Relaxed surfaces of TaV5C3 (C2/m)

Miller indices refer to the conventional cell with roughly a = 9.2 Å, b = 6.7 Å, c = 7.6 Å, beta = 115.7°. A slab's termination, or an adsorbate's site, needn't be the most stable one. Unless it was free, the lattice is the bulk crystal's, which may come from another functional.

A (001) slab (12 C, 4 Ta and 20 V atoms), relaxed in RPBE with the first 18 atoms held:
36
Lattice="5.7297 0 0 -1.7655 5.4509 0 0 0 27.7088" pbc="T T F"
C -0.581 4.589 6.362
C 2.593 2.281 7.224
V 4.184 1.124 7.394
Ta 0.871 3.534 7.429
V 1.426 0.654 7.506
V 3.781 3.893 7.506
C 5.484 0.179 8.55
V 2.57 2.298 9.435
V -0.348 1.932 9.587
C 0.884 3.524 9.57
V 2.019 5.186 9.587
V -0.799 4.748 9.835
C 3.835 1.378 10.771
Ta 0.929 3.492 11.732
V 2.198 0.889 11.871
V 3.796 3.086 11.871
C -0.794 4.744 11.92
V 5.09 0.465 12.139
C 2.231 2.544 13.071
V -0.639 4.631 13.998
C 5.232 0.362 14.183
V 0.641 2.021 14.245
V 2.239 4.218 14.245
Ta 3.507 1.616 14.446
C 0.625 3.713 15.362
V 5.281 0.326 16.259
C 3.596 1.551 16.563
V -0.925 3.169 16.554
V 0.665 5.355 16.554
V 1.884 2.797 16.69
C -1.014 4.904 17.646
V 0.678 1.311 18.428
V 2.926 4.402 18.428
Ta 3.609 1.542 18.655
V 0.279 3.964 18.796
C 1.899 2.786 18.999

A (001) slab (12 C, 4 Ta and 20 V atoms), relaxed in RPBE with the first 18 atoms held:
36
Lattice="5.7297 0 0 -1.7655 5.4509 0 0 0 27.7088" pbc="T T F"
C 1.897 2.788 6.209
V 0.278 3.964 6.407
Ta 3.604 1.546 6.565
V 0.674 1.312 6.778
V 2.924 4.405 6.778
C -1.013 4.904 7.556
V 1.881 2.799 8.522
C 3.59 1.556 8.667
V -0.936 3.174 8.658
V 0.657 5.364 8.658
V 5.274 0.331 8.933
C 0.617 3.718 9.841
Ta 3.523 1.605 10.802
V 0.656 2.01 10.941
V 2.254 4.207 10.941
C 5.246 0.352 10.99
V -0.638 4.631 11.209
C 2.226 2.548 12.139
V 5.091 0.464 13.053
V 2.219 0.874 13.316
V 3.816 3.071 13.316
C -0.775 4.731 13.256
Ta 0.954 3.473 13.525
C 3.833 1.38 14.423
V -0.8 4.749 15.303
V -0.353 1.933 15.62
V 2.017 5.191 15.62
C 0.881 3.526 15.658
V 2.576 2.293 15.768
C 5.505 0.164 16.627
V 1.434 0.649 17.679
V 3.789 3.887 17.679
V 4.197 1.115 17.793
Ta 0.883 3.525 17.783
C 2.605 2.273 17.977
C -0.581 4.589 18.827

A (001) slab with H added as an adsorbate (24 C, 1 H, 8 Ta and 40 V atoms), relaxed in RPBE with the first 36 atoms held:
73
Lattice="3.9642 5.4509 0 -7.4952 5.4509 0 0 0 27.7088" pbc="T T F"
C -6.311 4.589 6.362
C -0.581 4.589 6.362
C -3.137 2.281 7.224
C -4.903 7.732 7.224
V -1.545 1.124 7.394
Ta -4.859 3.534 7.429
Ta 0.871 3.534 7.429
V -3.311 6.575 7.394
V -1.948 3.893 7.506
V -6.069 6.105 7.506
V -0.34 6.105 7.506
V -3.714 9.344 7.506
C -0.246 0.179 8.55
C -2.011 5.629 8.55
V -3.16 2.298 9.435
V -4.925 7.749 9.435
V -0.348 1.932 9.587
C -4.846 3.524 9.57
C 0.884 3.524 9.57
V -3.711 5.186 9.587
V 2.019 5.186 9.587
V -2.113 7.383 9.587
V -6.529 4.748 9.835
V -0.799 4.748 9.835
C -1.895 1.378 10.771
C -3.66 6.829 10.771
Ta -4.801 3.492 11.732
Ta 0.929 3.492 11.732
V -1.934 3.086 11.871
C -6.524 4.744 11.92
C -0.794 4.744 11.92
V -5.297 6.34 11.871
V 0.432 6.34 11.871
V -3.699 8.537 11.871
V -0.64 0.465 12.139
V -2.405 5.916 12.139
C -5.268 7.99 13.072
C 0.462 7.989 13.073
V -0.667 4.585 14
V -2.431 10.038 14.002
C -0.485 0.37 14.187
V -3.536 4.273 14.172
V 2.195 4.269 14.178
C -2.248 5.823 14.188
V 0.721 1.985 14.317
V -1.044 7.439 14.32
Ta -2.145 1.706 14.439
Ta -3.909 7.16 14.436
C -5.08 3.725 15.362
C 0.643 3.721 15.36
V -2.304 5.659 16.25
V 3.443 5.671 16.255
V -5.129 5.439 16.457
V 0.602 5.423 16.471
C -3.88 7.029 16.55
C -2.118 1.566 16.551
V -0.834 3.133 16.617
V -2.598 8.599 16.611
V -3.749 2.912 16.696
V 1.98 2.907 16.689
C -6.712 4.92 17.641
C -1.013 4.91 17.636
V -1.101 6.812 18.325
V 0.674 1.362 18.352
V -2.737 4.393 18.527
V 3.014 4.399 18.498
Ta -3.919 6.942 18.639
Ta 1.814 6.939 18.637
V -5.394 4.017 18.821
V 0.345 4.047 18.784
C 1.905 2.796 18.972
C 0.136 8.203 18.978
H -4.057 5.228 19.606

A (001) slab with H added as an adsorbate (24 C, 1 H, 8 Ta and 40 V atoms), relaxed in RPBE with the first 36 atoms held:
73
Lattice="3.9642 5.4509 0 -7.4952 5.4509 0 0 0 27.7088" pbc="T T F"
C -6.311 4.589 6.362
C -0.581 4.589 6.362
C -3.137 2.281 7.224
C -4.903 7.732 7.224
V -1.545 1.124 7.394
Ta -4.859 3.534 7.429
Ta 0.871 3.534 7.429
V -3.311 6.575 7.394
V -1.948 3.893 7.506
V -6.069 6.105 7.506
V -0.34 6.105 7.506
V -3.714 9.344 7.506
C -0.246 0.179 8.55
C -2.011 5.629 8.55
V -3.16 2.298 9.435
V -4.925 7.749 9.435
V -0.348 1.932 9.587
C -4.846 3.524 9.57
C 0.884 3.524 9.57
V -3.711 5.186 9.587
V 2.019 5.186 9.587
V -2.113 7.383 9.587
V -6.529 4.748 9.835
V -0.799 4.748 9.835
C -1.895 1.378 10.771
C -3.66 6.829 10.771
Ta -4.801 3.492 11.732
Ta 0.929 3.492 11.732
V -1.934 3.086 11.871
C -6.524 4.744 11.92
C -0.794 4.744 11.92
V -5.297 6.34 11.871
V 0.432 6.34 11.871
V -3.699 8.537 11.871
V -0.64 0.465 12.139
V -2.405 5.916 12.139
C -3.495 2.547 13.071
C -5.259 7.998 13.072
V -6.35 4.656 13.997
V -0.61 4.668 13.997
V 0.594 2.044 14.199
C -2.271 5.804 14.183
C 3.464 5.802 14.189
V -1.171 7.49 14.189
V -3.459 4.176 14.292
V 2.276 4.177 14.29
Ta 1.698 6.997 14.44
Ta -4.035 7.001 14.452
C 0.634 3.71 15.363
C -1.156 9.134 15.357
V -0.371 0.45 16.251
V -2.182 5.829 16.254
V -0.995 3.227 16.466
V -2.734 8.61 16.525
C -2.128 1.559 16.555
V -5.049 5.3 16.569
V 0.735 5.303 16.617
C -3.922 6.972 16.578
V 1.812 2.684 16.699
V 0.075 8.176 16.686
C -0.993 4.936 17.63
C -2.83 10.301 17.618
V 2.824 4.395 18.326
V -2.768 4.373 18.401
V -1.122 6.762 18.455
V 0.746 1.175 18.563
Ta -2.044 1.64 18.641
Ta -3.97 6.895 18.676
V 0.151 3.824 18.781
V -5.412 4.04 18.784
C 1.864 2.793 18.962
C 0.129 8.236 18.952
H -5.402 5.754 19.645

A (001) slab with H added as an adsorbate (24 C, 1 H, 8 Ta and 40 V atoms), relaxed in RPBE with the first 36 atoms held:
73
Lattice="3.9642 5.4509 0 -7.4952 5.4509 0 0 0 27.7088" pbc="T T F"
C -3.833 2.788 6.209
C 1.897 2.788 6.209
V -5.451 3.964 6.407
V 0.278 3.964 6.407
Ta -2.126 1.546 6.565
Ta -3.891 6.997 6.565
V 0.674 1.312 6.778
V -2.806 4.405 6.778
V 2.924 4.405 6.778
V -1.091 6.763 6.778
C -6.743 4.904 7.556
C -1.013 4.904 7.556
V -3.848 2.799 8.522
V 1.881 2.799 8.522
C -2.14 1.556 8.667
V -0.936 3.174 8.658
V -5.073 5.364 8.658
V 0.657 5.364 8.658
C -3.905 7.007 8.667
V -2.702 8.625 8.658
V -0.456 0.331 8.933
V -2.221 5.782 8.933
C -5.113 3.718 9.841
C 0.617 3.718 9.841
Ta -2.206 1.605 10.802
Ta -3.972 7.056 10.802
V 0.656 2.01 10.941
V -3.476 4.207 10.941
V 2.254 4.207 10.941
V -1.109 7.461 10.941
C -0.484 0.352 10.99
C -2.249 5.803 10.99
V -6.368 4.631 11.209
V -0.638 4.631 11.209
C -3.504 2.548 12.139
C -5.269 7.999 12.139
V -0.582 0.539 13.054
V -2.379 5.963 13.061
V 0.506 6.261 13.234
C -0.804 4.727 13.279
V -5.254 6.28 13.263
C -2.552 10.167 13.266
V -2.002 3.104 13.388
V -3.769 8.559 13.39
Ta 0.843 3.362 13.495
Ta -0.901 8.813 13.523
C -3.69 6.812 14.42
C 2.042 6.825 14.418
V -6.506 4.8 15.333
V -0.708 4.894 15.325
V 2.16 5.072 15.413
V -3.716 5.113 15.54
C 0.848 3.534 15.615
C -0.936 8.923 15.645
V -0.468 1.98 15.709
V -2.241 7.377 15.707
V -5.012 7.665 15.743
V 0.644 7.504 15.78
C -2.089 5.539 16.633
C 3.682 5.645 16.658
V -2.024 3.731 17.582
Ta 0.872 3.669 17.719
V -6.114 6.139 17.681
V 2.066 6.29 17.68
V -3.776 9.341 17.67
V -3.392 6.523 17.8
Ta -0.957 9.014 17.752
V -0.676 6.086 17.935
C 0.637 7.639 17.97
C -4.971 7.763 17.963
C -0.762 4.397 18.831
C -2.427 10.054 18.953
H -2.405 10.048 20.056

A (001) slab (24 C, 8 Ta and 40 V atoms), relaxed in RPBE with the first 36 atoms held:
72
Lattice="3.9642 5.4509 0 -7.4952 5.4509 0 0 0 27.7088" pbc="T T F"
C -6.311 4.589 6.362
C -0.581 4.589 6.362
C -3.137 2.281 7.224
C -4.903 7.732 7.224
V -1.545 1.124 7.394
Ta -4.859 3.534 7.429
Ta 0.871 3.534 7.429
V -3.311 6.575 7.394
V -1.948 3.893 7.506
V -6.069 6.105 7.506
V -0.34 6.105 7.506
V -3.714 9.344 7.506
C -0.246 0.179 8.55
C -2.011 5.629 8.55
V -3.16 2.298 9.435
V -4.925 7.749 9.435
V -0.348 1.932 9.587
C -4.846 3.524 9.57
C 0.884 3.524 9.57
V -3.711 5.186 9.587
V 2.019 5.186 9.587
V -2.113 7.383 9.587
V -6.529 4.748 9.835
V -0.799 4.748 9.835
C -1.895 1.378 10.771
C -3.66 6.829 10.771
Ta -4.801 3.492 11.732
Ta 0.929 3.492 11.732
V -1.934 3.086 11.871
C -6.524 4.744 11.92
C -0.794 4.744 11.92
V -5.297 6.34 11.871
V 0.432 6.34 11.871
V -3.699 8.537 11.871
V -0.64 0.465 12.139
V -2.405 5.916 12.139
C -5.266 7.99 13.072
C 0.463 7.99 13.072
V -0.664 4.588 14
V -2.43 10.039 14
C -0.486 0.37 14.185
V -3.53 4.264 14.183
V 2.2 4.264 14.184
C -2.251 5.821 14.186
V 0.71 1.992 14.307
V -1.055 7.443 14.308
Ta -2.152 1.7 14.441
Ta -3.918 7.15 14.441
C -5.088 3.719 15.362
C 0.642 3.719 15.362
V -2.277 5.685 16.252
V 3.453 5.685 16.252
V -5.11 5.418 16.475
V 0.619 5.417 16.475
C -2.113 1.568 16.555
V -0.842 3.142 16.62
C -3.877 7.02 16.555
V -2.608 8.595 16.619
V -3.76 2.892 16.689
V 1.97 2.893 16.689
C -6.721 4.922 17.638
C -0.993 4.921 17.639
V 0.672 1.357 18.368
V -1.095 6.807 18.368
V -2.74 4.399 18.472
V 2.993 4.4 18.475
Ta -3.931 6.925 18.644
Ta 1.797 6.923 18.642
V -5.351 4.08 18.792
V 0.381 4.084 18.792
C -3.824 2.786 18.99
C 1.907 2.788 18.989

A (010) slab with H added as an adsorbate (18 C, 1 H, 6 Ta and 30 V atoms), relaxed in RPBE with the first 33 atoms held:
55
Lattice="7.6167 0 0 -3.6133 8.3584 0 0 0 24.357" pbc="T T F"
V 3.215 1.423 6.313
V 2.002 4.179 6.329
V 0.789 6.935 6.313
C 0 0 7.395
C -1.15 2.866 7.446
C 5.154 5.492 7.446
C 3.808 0 7.501
C 2.612 2.799 7.525
C 1.392 5.56 7.525
Ta 5.739 0.885 7.622
Ta -1.735 7.474 7.622
V 0.704 1.96 7.668
V 4.552 3.607 7.681
V -0.548 4.751 7.681
V 3.3 6.398 7.668
V 3.126 1.364 8.913
V 2.002 4.179 8.91
V 0.878 6.995 8.913
V 0 0 9.581
V -1.137 2.802 9.57
V 5.141 5.557 9.57
V 5.119 0.583 10.929
C 3.16 1.308 10.929
C -0.593 1.392 10.929
V 1.277 2.203 10.929
Ta 3.911 3.31 10.929
C -1.807 4.179 10.929
C 2.002 4.179 10.929
Ta 0.092 5.048 10.929
V 2.726 6.156 10.929
C 4.596 6.966 10.929
C 0.843 7.051 10.929
V -1.116 7.775 10.929
V 0.013 0.003 12.287
V -1.128 2.807 12.284
V 5.136 5.557 12.288
V 3.107 1.361 12.944
V 0.841 7.031 12.947
V 2.012 4.13 12.955
Ta 5.733 0.881 14.215
V 0.697 1.961 14.187
V 4.546 3.604 14.157
V -0.557 4.747 14.157
C 1.382 5.562 14.219
V 3.296 6.4 14.153
Ta -1.741 7.47 14.241
C 3.798 0.003 14.393
C 2.607 2.789 14.385
C -1.157 2.861 14.405
C 5.145 5.488 14.417
C 7.612 0.002 14.471
V 1.952 4.301 15.546
V 3.23 1.417 15.56
V 0.839 6.835 15.561
H 1.413 5.565 16.792

A (010) slab (18 C, 6 Ta and 30 V atoms), relaxed in RPBE with the first 33 atoms held:
54
Lattice="7.6167 0 0 -3.6133 8.3584 0 0 0 24.357" pbc="T T F"
V 3.215 1.423 6.313
V 2.002 4.179 6.329
V 0.789 6.935 6.313
C 0 0 7.395
C -1.15 2.866 7.446
C 5.154 5.492 7.446
C 3.808 0 7.501
C 2.612 2.799 7.525
C 1.392 5.56 7.525
Ta 5.739 0.885 7.622
Ta -1.735 7.474 7.622
V 0.704 1.96 7.668
V 4.552 3.607 7.681
V -0.548 4.751 7.681
V 3.3 6.398 7.668
V 3.126 1.364 8.913
V 2.002 4.179 8.91
V 0.878 6.995 8.913
V 0 0 9.581
V -1.137 2.802 9.57
V 5.141 5.557 9.57
V 5.119 0.583 10.929
C 3.16 1.308 10.929
C -0.593 1.392 10.929
V 1.277 2.203 10.929
Ta 3.911 3.31 10.929
C -1.807 4.179 10.929
C 2.002 4.179 10.929
Ta 0.092 5.048 10.929
V 2.726 6.156 10.929
C 4.596 6.966 10.929
C 0.843 7.051 10.929
V -1.116 7.775 10.929
V 0.001 0 12.288
V -1.124 2.806 12.285
V 5.13 5.554 12.286
V 3.122 1.362 12.944
V 2.002 4.179 12.946
V 0.88 6.997 12.943
Ta 5.737 0.885 14.233
V 0.703 1.96 14.194
V 4.551 3.607 14.175
V -0.549 4.752 14.176
V 3.299 6.397 14.193
Ta -1.737 7.473 14.237
C 2.611 2.8 14.331
C 1.391 5.559 14.33
C 3.807 -0.001 14.357
C -1.152 2.866 14.408
C 5.153 5.492 14.41
C 7.614 -0.001 14.473
V 3.216 1.425 15.543
V 2.003 4.181 15.528
V 0.786 6.932 15.544

A (10-1) slab with H added as an adsorbate (18 C, 1 H, 6 Ta and 30 V atoms), relaxed in RPBE with the first 33 atoms held:
55
Lattice="6.74 0 0 0 9.106 0 0 0 24.7899" pbc="T T F"
Ta 0 7.49 6.306
V 0 1.48 6.381
V 0 4.672 6.433
C 3.37 1.503 7.545
C 0 3.093 7.531
C 3.37 4.54 7.464
C 3.37 7.593 7.577
C 0 9.064 7.604
V 2.045 3.021 7.742
V 4.695 3.021 7.742
V 2.039 6.065 7.736
V 4.701 6.065 7.736
C 0 6.051 7.797
V 2.051 9.103 7.799
V 4.689 9.103 7.799
Ta 0 1.539 9.065
V 0 4.515 9.094
V 0 7.608 9.09
V 3.37 1.527 9.71
Ta 3.37 4.509 9.737
V 3.37 7.591 9.696
C 3.37 0.054 11.069
C 0 1.511 11.145
V 1.348 6.064 11.145
C 3.37 6.064 11.145
V 5.392 6.064 11.145
C 0 7.577 11.137
V 1.359 9.087 11.077
V 5.381 9.087 11.077
V 1.359 3.041 11.213
C 3.37 2.969 11.221
V 5.381 3.041 11.213
C 0 4.551 11.153
V 3.37 1.491 12.554
V 3.37 4.55 12.581
Ta 3.37 7.61 12.594
Ta 0 1.451 13.235
V 0 4.545 13.199
V 0 7.618 13.195
V 2.041 0.003 14.535
V 4.699 0.003 14.535
V 2.056 3.033 14.454
V 4.684 3.033 14.454
C 0 6.075 14.484
C 0 3.077 14.604
V 2.037 6.061 14.572
V 4.703 6.061 14.572
C 3.37 1.519 14.726
C 3.37 4.537 14.722
C 0 9.03 14.835
C 3.37 7.593 14.85
V 0 1.671 15.928
V 0 7.392 15.86
Ta 0 4.569 16.007
H 0 3.012 17.239

A (10-1) slab with H added as an adsorbate (18 C, 1 H, 6 Ta and 30 V atoms), relaxed in RPBE with the first 33 atoms held:
55
Lattice="6.74 0 0 0 9.106 0 0 0 24.7899" pbc="T T F"
Ta 0 7.49 6.306
V 0 1.48 6.381
V 0 4.672 6.433
C 3.37 1.503 7.545
C 0 3.093 7.531
C 3.37 4.54 7.464
C 3.37 7.593 7.577
C 0 9.064 7.604
V 2.045 3.021 7.742
V 4.695 3.021 7.742
V 2.039 6.065 7.736
V 4.701 6.065 7.736
C 0 6.051 7.797
V 2.051 9.103 7.799
V 4.689 9.103 7.799
Ta 0 1.539 9.065
V 0 4.515 9.094
V 0 7.608 9.09
V 3.37 1.527 9.71
Ta 3.37 4.509 9.737
V 3.37 7.591 9.696
C 3.37 0.054 11.069
C 0 1.511 11.145
V 1.348 6.064 11.145
C 3.37 6.064 11.145
V 5.392 6.064 11.145
C 0 7.577 11.137
V 1.359 9.087 11.077
V 5.381 9.087 11.077
V 1.359 3.041 11.213
C 3.37 2.969 11.221
V 5.381 3.041 11.213
C 0 4.551 11.153
V 3.369 1.487 12.552
V 3.371 4.551 12.568
Ta 3.37 7.611 12.603
Ta 0.001 1.541 13.239
V 0 4.507 13.204
V 0 7.566 13.18
V 2.039 3.028 14.446
V 4.701 3.028 14.445
V 2.048 0 14.546
V 4.692 -0.001 14.545
C 0 6.097 14.488
V 2.037 6.049 14.567
V 4.703 6.05 14.568
C 0 8.984 14.578
C 3.37 1.534 14.717
C 3.37 4.518 14.682
C 0 3.037 14.878
C 3.37 7.574 14.874
V 0 1.233 15.937
V -0.001 7.567 15.892
Ta 0 4.745 15.993
H 6.738 8.967 17.15

A (10-1) slab (18 C, 6 Ta and 30 V atoms), relaxed in RPBE with the first 33 atoms held:
54
Lattice="6.74 0 0 0 9.106 0 0 0 24.7899" pbc="T T F"
Ta 0 7.49 6.306
V 0 1.48 6.381
V 0 4.672 6.433
C 3.37 1.503 7.545
C 0 3.093 7.531
C 3.37 4.54 7.464
C 3.37 7.593 7.577
C 0 9.064 7.604
V 2.045 3.021 7.742
V 4.695 3.021 7.742
V 2.039 6.065 7.736
V 4.701 6.065 7.736
C 0 6.051 7.797
V 2.051 9.103 7.799
V 4.689 9.103 7.799
Ta 0 1.539 9.065
V 0 4.515 9.094
V 0 7.608 9.09
V 3.37 1.527 9.71
Ta 3.37 4.509 9.737
V 3.37 7.591 9.696
C 3.37 0.054 11.069
C 0 1.511 11.145
V 1.348 6.064 11.145
C 3.37 6.064 11.145
V 5.392 6.064 11.145
C 0 7.577 11.137
V 1.359 9.087 11.077
V 5.381 9.087 11.077
V 1.359 3.041 11.213
C 3.37 2.969 11.221
V 5.381 3.041 11.213
C 0 4.551 11.153
V 3.37 1.49 12.554
V 3.37 4.551 12.576
Ta 3.37 7.612 12.599
Ta 0 1.486 13.226
V 0 4.514 13.203
V 0 7.607 13.197
V 2.05 3.026 14.475
V 4.69 3.026 14.475
C 0 6.076 14.496
V 2.045 0.003 14.563
V 4.695 0.003 14.563
V 2.038 6.06 14.567
V 4.702 6.06 14.567
C 3.37 1.523 14.724
C 0 3.057 14.703
C 3.37 4.529 14.699
C 0 9.026 14.74
C 3.37 7.587 14.862
V 0 1.512 15.909
V 0 7.461 15.861
Ta 0 4.641 15.988
